Relaxed crystal structures

AgSbTeO6 (P-31c), relaxed in r2SCAN:
{"group": "P-31c", "cell": {"a": 5.25, "c": 10.4}, "sites": [["Ag", "2b", 0, 0, 0], ["Sb", "2c", "1/3", "2/3", 0.25], ["Te", "2d", "2/3", "1/3", 0.25], ["O", "12i", 0.0082, 0.3812, 0.6455]]}

GaAlTeO6 (P42nm), relaxed in r2SCAN:
{"group": "P4_2nm", "cell": {"a": 4.506, "c": 8.854}, "sites": [["Te", "2a", 0, 0, 0], ["Al", "2a", 0, 0, 0.3351], ["Ga", "2a", 0, 0, 0.6654], ["O", "4c", 0.3035, 0.3035, 0.9957], ["O", "4c", 0.3012, 0.3012, 0.3371], ["O", "4c", 0.3093, 0.3093, 0.6682]]}

ScInTeO6 (P321), relaxed in r2SCAN:
{"group": "P321", "cell": {"a": 8.838, "c": 4.834}, "sites": [["Te", "1a", 0, 0, 0], ["Te", "2d", "1/3", "2/3", 0.5069], ["In", "3e", 0.3696, 0, 0], ["Sc", "3f", 0.7065, 0, 0.5], ["O", "6g", 0.1161, 0.909, 0.7787], ["O", "6g", 0.4119, 0.5378, 0.7271], ["O", "6g", 0.2335, 0.7765, 0.2857]]}

TlScTeO6 (P321), relaxed in r2SCAN:
{"group": "P321", "cell": {"a": 8.928, "c": 4.952}, "sites": [["Te", "1a", 0, 0, 0], ["Te", "2d", "1/3", "2/3", 0.5055], ["Tl", "3e", 0.3741, 0, 0], ["Sc", "3f", 0.7098, 0, 0.5], ["O", "6g", 0.111, 0.9076, 0.7788], ["O", "6g", 0.4046, 0.5334, 0.7205], ["O", "6g", 0.2301, 0.7718, 0.2914]]}

InGaTeO6 (P321), relaxed in r2SCAN:
{"group": "P321", "cell": {"a": 8.665, "c": 4.712}, "sites": [["Te", "1a", 0, 0, 0], ["Te", "2d", "1/3", "2/3", 0.5076], ["In", "3e", 0.3669, 0, 0], ["Ga", "3f", 0.7017, 0, 0.5], ["O", "6g", 0.1108, 0.8995, 0.7696], ["O", "6g", 0.409, 0.5311, 0.7294], ["O", "6g", 0.2239, 0.7733, 0.2858]]}

TlAlTeO6 (P321), relaxed in r2SCAN:
{"group": "P321", "cell": {"a": 8.658, "c": 4.769}, "sites": [["Te", "1a", 0, 0, 0], ["Te", "2d", "1/3", "2/3", 0.5047], ["Tl", "3e", 0.3684, 0, 0], ["Al", "3f", 0.7005, 0, 0.5], ["O", "6g", 0.1001, 0.8914, 0.7637], ["O", "6g", 0.402, 0.524, 0.7204], ["O", "6g", 0.2151, 0.767, 0.2922]]}

InGaTeO6 (P-31c), relaxed in HSEsol:
{"group": "P-31c", "cell": {"a": 5.037, "c": 9.107}, "sites": [["In", "2b", 0, 0, 0], ["Ga", "2c", "1/3", "2/3", 0.25], ["Te", "2d", "2/3", "1/3", 0.25], ["O", "12i", 0.0082, 0.3599, 0.6353]]}

InGaTeO6 (P321), relaxed in HSEsol:
{"group": "P321", "cell": {"a": 8.615, "c": 4.586}, "sites": [["Ga", "1a", 0, 0, 0], ["Ga", "2d", "1/3", "2/3", 0.5067], ["In", "3e", 0.3604, 0, 0], ["Te", "3f", 0.6909, 0, 0.5], ["O", "6g", 0.1058, 0.8906, 0.7569], ["O", "6g", 0.4131, 0.5276, 0.727], ["O", "6g", 0.2156, 0.7735, 0.2813]]}

InGaTeO6 (P321), relaxed in r2SCAN:
{"group": "P321", "cell": {"a": 8.692, "c": 4.629}, "sites": [["Ga", "1a", 0, 0, 0], ["Ga", "2d", "1/3", "2/3", 0.5071], ["In", "3e", 0.3605, 0, 0], ["Te", "3f", 0.6909, 0, 0.5], ["O", "6g", 0.1059, 0.8911, 0.7569], ["O", "6g", 0.4128, 0.5279, 0.7276], ["O", "6g", 0.2159, 0.7731, 0.2811]]}
